Relaxed structures: I-42d CdGeAs2(101) on I-4 ZnIn2Te4(100)

2 cells of CdGeAs2(101) on 1 of ZnIn2Te4(100), with [010] along [010]; the film is strained by +3.2% and −2.8% in the plane and −0.5% along its normal. The learned potential PET-MAD placed the film on the substrate, for up to three pairs of terminations. DFT then relaxed up to 6 Å on each side of the interface, with the rest of the substrate held and the rest of the film rigid, and the same atoms of each slab alone.

The interface (40 As, 20 Cd, 20 Ge, 16 In, 32 Te and 8 Zn atoms), relaxed in r2SCAN+rVV10:
136
Lattice="6.1529 0 0 0 12.3832 0 0 0 64.8" pbc="T T F"
Te 1.627 7.568 6.837
Te 4.676 10.902 6.771
In 0.036 9.179 8.341
Zn 2.68 6.663 8.93
In 3.502 11.873 8.984
Te 1.449 4.566 9.918
Te 4.843 1.67 10.049
Te 4.487 7.923 10.279
Te 1.483 10.669 10.375
Zn 0.001 0.03 11.713
In 3.058 3.113 11.708
In 6.142 6.186 11.712
Te 4.524 10.746 13.014
Te 1.766 7.829 13.151
Te 1.31 1.637 13.332
Te 4.705 4.555 13.469
In 3.076 0 14.78
Zn 3.076 6.192 14.78
In 0 9.287 14.78
Te 1.447 4.555 16.09
Te 4.843 1.637 16.227
Te 4.387 7.829 16.409
Te 1.629 10.746 16.546
Zn 0 0 17.856
In 3.076 3.096 17.856
In 0 6.192 17.856
Te 4.524 10.746 19.166
Te 1.766 7.829 19.303
Te 1.31 1.637 19.485
Te 4.705 4.555 19.622
In 3.076 0 20.933
Zn 3.076 6.192 20.933
In 0 9.287 20.933
Te 1.447 4.555 22.243
Te 4.843 1.637 22.38
Te 4.387 7.829 22.562
Te 1.629 10.746 22.699
Zn 0 0 24.009
In 3.076 3.096 24.009
In 0 6.192 24.009
Te 4.524 10.746 25.319
Te 1.766 7.829 25.456
Te 1.31 1.637 25.638
Te 4.705 4.555 25.775
In 3.102 0.001 27.041
In 6.067 9.167 27.114
Zn 3.011 6.231 27.169
Te 1.099 4.83 28.31
Te 4.939 1.629 28.382
Te 1.675 10.677 28.779
Te 4.591 7.567 28.873
In 2.876 3.136 29.511
Zn 0.01 12.286 30.021
Cd 3.346 9.152 30.977
Te 1.519 1.584 31.274
Te 3.015 5.3 31.497
In 0.006 5.072 31.56
As 5.082 11.009 31.726
Cd 3.691 0.554 32.717
As 5.212 2.761 33.115
As 1.792 8.491 33.063
Ge 0.45 10.507 33.563
Ge 3.684 4.471 33.943
As 5.098 6.449 34.179
As 1.781 12.376 34.498
Ge 3.551 8.256 34.796
Ge 0.53 2.033 34.946
As 5.118 10.013 35.434
As 1.958 3.933 35.544
Cd 0.451 6.023 36.267
Cd 3.671 11.996 36.325
As 5.307 1.594 36.921
As 2.298 7.785 36.874
Cd 3.56 3.457 37.562
Cd 0.483 9.648 37.562
As 5.125 5.421 38.373
As 2.048 11.613 38.373
Ge 0.51 1.055 38.879
Ge 3.587 7.246 38.879
As 1.866 2.954 39.535
As 4.942 9.146 39.535
Ge 0.507 4.853 40.19
Ge 3.584 11.045 40.19
As 5.125 0.483 40.694
As 2.048 6.675 40.694
Cd 3.559 2.445 41.505
Cd 0.483 8.637 41.505
As 5.326 4.305 42.156
As 2.25 10.496 42.156
Cd 3.56 6.165 42.805
Cd 0.483 12.356 42.805
As 2.048 1.938 43.615
As 5.125 8.129 43.615
Ge 0.51 3.763 44.121
Ge 3.587 9.954 44.121
As 1.866 5.662 44.777
As 4.942 11.854 44.777
Ge 3.584 1.37 45.432
Ge 0.507 7.561 45.432
As 5.125 3.191 45.936
As 2.048 9.382 45.936
Cd 3.559 5.153 46.748
Cd 0.483 11.345 46.748
As 2.25 0.821 47.398
As 5.326 7.013 47.398
Cd 0.483 2.681 48.047
Cd 3.56 8.873 48.047
As 2.048 4.646 48.858
As 5.125 10.837 48.858
Ge 3.587 0.279 49.363
Ge 0.51 6.471 49.363
As 4.942 2.178 50.019
As 1.866 8.37 50.019
Ge 3.584 4.078 50.674
Ge 0.507 10.269 50.674
As 5.125 5.899 51.178
As 2.048 12.09 51.178
Cd 0.483 1.669 51.99
Cd 3.559 7.861 51.99
As 5.288 9.763 52.6
As 2.258 3.547 52.661
Cd 0.505 5.437 53.27
Cd 3.457 11.511 53.387
As 5.051 1.172 54.051
As 2.015 7.445 54.059
Ge 0.447 9.279 54.572
Ge 3.634 3.087 54.654
As 4.96 5.026 55.268
Ge 0.822 0.729 55.373
As 1.889 11.012 55.525
Ge 3.534 6.95 55.937
As 4.88 8.989 56.329
As 2.246 2.272 56.515
Cd 0.967 4.551 56.741
Cd 0.576 7.742 57.532
As 2.529 6.258 58.04

The strained slab of I-42d CdGeAs2(101) alone (40 As, 20 Cd and 20 Ge atoms), relaxed in r2SCAN+rVV10:
80
Lattice="6.1529 0 0 0 12.3832 0 0 0 40.32" pbc="T T F"
As 5.598 11.231 6.872
Cd 3.638 9.756 7.393
Cd 4.038 0.547 8.182
As 5.295 2.839 8.446
As 1.776 8.527 8.6
Ge 0.431 10.566 8.996
As 4.933 6.489 9.436
As 1.864 0.098 9.636
Ge 3.882 4.386 9.609
Ge 0.529 2.011 10.295
Ge 3.497 8.245 10.356
As 1.928 3.944 10.87
As 5.064 10.077 10.87
Cd 0.356 5.998 11.56
Cd 3.541 12.077 11.658
As 5.313 1.58 12.276
As 2.192 7.751 12.331
Cd 3.529 3.46 12.947
Cd 0.453 9.652 12.947
As 5.094 5.425 13.757
As 2.017 11.616 13.757
Ge 0.48 1.058 14.263
Ge 3.556 7.25 14.263
As 1.835 2.958 14.919
As 4.911 9.149 14.919
Ge 0.477 4.857 15.574
Ge 3.553 11.049 15.574
As 5.094 0.487 16.078
As 2.018 6.678 16.078
Cd 3.529 2.449 16.89
Cd 0.452 8.64 16.89
As 5.295 4.308 17.54
As 2.219 10.5 17.54
Cd 3.529 6.168 18.189
Cd 0.453 12.36 18.189
As 2.017 1.941 19
As 5.094 8.133 19
Ge 0.48 3.766 19.505
Ge 3.556 9.958 19.505
As 1.835 5.665 20.161
As 4.911 11.857 20.161
Ge 3.553 1.373 20.816
Ge 0.477 7.565 20.816
As 5.094 3.195 21.32
As 2.018 9.386 21.32
Cd 3.529 5.157 22.132
Cd 0.452 11.348 22.132
As 2.219 0.825 22.782
As 5.295 7.016 22.782
Cd 0.453 2.685 23.431
Cd 3.529 8.876 23.431
As 2.017 4.649 24.242
As 5.094 10.841 24.242
Ge 3.556 0.283 24.748
Ge 0.48 6.474 24.748
As 4.911 2.182 25.403
As 1.835 8.373 25.403
Ge 3.553 4.081 26.058
Ge 0.477 10.273 26.058
As 5.094 5.902 26.563
As 2.018 12.094 26.563
Cd 0.452 1.673 27.374
Cd 3.529 7.865 27.374
As 2.227 3.551 28.045
As 5.257 9.767 27.984
Cd 0.474 5.441 28.654
Cd 3.426 11.515 28.771
As 5.021 1.176 29.435
As 1.984 7.449 29.443
Ge 3.603 3.091 30.038
Ge 0.416 9.283 29.956
As 4.929 5.03 30.652
Ge 0.791 0.733 30.757
As 1.858 11.016 30.909
Ge 3.503 6.953 31.321
As 4.849 8.993 31.713
As 2.215 2.276 31.9
Cd 0.936 4.555 32.126
Cd 0.545 7.745 32.916
As 2.498 6.261 33.425
